Relaxed structures from a DFT study of the aqueous cleavage of the Ge-Si bond of GeH(SiH3)F-SiH3 (a cluster model of SiGe) by HF2⁻; 3 further explicit waters

They can include metastable forms and fragments. Learned potentials proposed many of the starting structures.

The reactants' complex (3 F, 1 Ge, 14 H, 3 O and 2 Si atoms, charge -1, singlet), relaxed in B3LYP-D4 in a continuum of water:
23
pbc="F F F"
F 2.051 -1.155 -0.888
Ge 0.194 -0.827 -0.796
Si -0.531 -2.137 -2.664
Si 0.181 1.558 -0.993
F -2.658 0.477 1.842
F -0.79 0.316 3.145
O 3.426 0.089 1.162
O 1.492 1.542 2.538
O -2.323 -0.342 -0.625
H -0.042 -1.424 0.6
H 0.59 -2.973 -3.163
H -0.984 -1.231 -3.75
H -1.661 -3.015 -2.266
H 1.572 2.075 -0.98
H -0.585 2.176 0.116
H -0.456 1.923 -2.284
H -1.712 0.397 2.498
H 2.714 0.592 1.619
H 2.973 -0.364 0.424
H -2.867 -1.139 -0.71
H 0.627 1.105 2.73
H 1.262 2.393 2.137
H -2.474 -0.034 0.308

The products' complex (3 F, 1 Ge, 14 H, 3 O and 2 Si atoms, charge -1, singlet), relaxed in B3LYP-D4 in a continuum of water:
23
pbc="F F F"
F -2.967 1.378 1.702
Ge -1.912 0.101 0.795
Si 0.205 0.848 1.612
Si -0.316 3.123 -1.732
F -2.69 -1.209 1.764
F -0.879 -1.419 -0.095
O 1.07 -1.071 -1.896
O 2.817 -2.176 0.039
O 0.522 -3.141 1.394
H -2.637 0.299 -0.54
H 0.062 2.099 2.396
H 0.773 -0.22 2.47
H 1.105 1.085 0.458
H -1.065 3.025 -0.454
H -1.077 3.967 -2.686
H 1.013 3.731 -1.477
H -0.063 -2.554 0.859
H 2.323 -1.74 -0.689
H 1.162 -0.119 -2.049
H 2.101 -2.576 0.579
H -0.139 1.764 -2.3
H 0.306 -1.151 -1.275
H 0.287 -4.042 1.125

An intermediate (3 F, 1 Ge, 14 H, 3 O and 2 Si atoms, charge -1, singlet), relaxed in B3LYP-D4 in a continuum of water:
23
pbc="F F F"
F -3.836 0.628 -0.534
Ge -1.958 0.713 -0.572
Si -1.566 0.402 -2.908
Si -1.457 -1.051 0.967
F 2.611 0.07 2.858
F 2.761 -1.787 1.538
O 0.526 0.996 -0.684
O 1.229 2.046 1.752
O 1.901 -1.367 -0.938
H -1.819 2.148 -0.035
H -1.046 1.652 -3.519
H -2.825 0.019 -3.601
H -0.568 -0.681 -3.102
H -2.71 -1.528 1.608
H -0.522 -0.585 2.021
H -0.835 -2.185 0.238
H 2.686 -0.861 2.201
H 0.804 1.378 0.185
H 1.036 0.155 -0.782
H 1.24 -2.05 -1.125
H 0.405 2.132 2.255
H 2.219 -1.564 -0.022
H 1.727 1.318 2.202

An intermediate (3 F, 1 Ge, 14 H, 3 O and 2 Si atoms, charge -1, singlet), relaxed in B3LYP-D4 in a continuum of water:
23
pbc="F F F"
F 1.966 -0.488 1.742
Ge 0.308 0.136 1.039
Si 1.154 1.165 -0.947
Si -0.431 1.51 2.847
F -1.754 0.781 0.147
F -2.357 2.943 -0.575
O 2.54 -2.569 -0.027
O -1.973 -1.181 -1.647
O 0.528 -2.325 -1.971
H -0.33 -1.256 0.93
H 1.148 2.639 -0.753
H 2.552 0.731 -1.201
H 0.32 0.841 -2.128
H -1.695 0.973 3.412
H 0.591 1.566 3.925
H -0.674 2.888 2.35
H -2.095 2.022 -0.264
H 1.805 -2.438 -0.666
H 2.419 -1.864 0.638
H -2.601 -1.828 -1.293
H -1.949 -0.455 -0.976
H -0.357 -1.908 -1.827
H 0.884 -1.884 -2.755

An intermediate (3 F, 1 Ge, 14 H, 3 O and 2 Si atoms, charge -1, singlet), relaxed in B3LYP-D4 in a continuum of water:
23
pbc="F F F"
F 2.178 -0.246 -3.603
Ge 1.969 0.298 -1.898
Si -0.017 1.618 -1.758
Si 1.426 0.333 1.798
F -0.03 -1.462 -2.05
F 3.362 1.457 -1.91
O -1.958 0.54 2.262
O -3.033 -1.488 0.797
O -0.453 -2.014 0.225
H 2.492 -0.859 -1.049
H 0.39 3.009 -1.448
H -0.668 1.562 -3.089
H -0.905 1.084 -0.708
H 1.597 1.358 2.912
H 2.746 -0.4 1.989
H 1.879 1.239 0.649
H -0.231 -1.71 -1.041
H -2.105 1.409 1.856
H -0.999 0.347 2.093
H -3.452 -2.126 1.394
H -2.768 -0.725 1.372
H -1.425 -1.901 0.419
H 0.004 -1.324 0.789
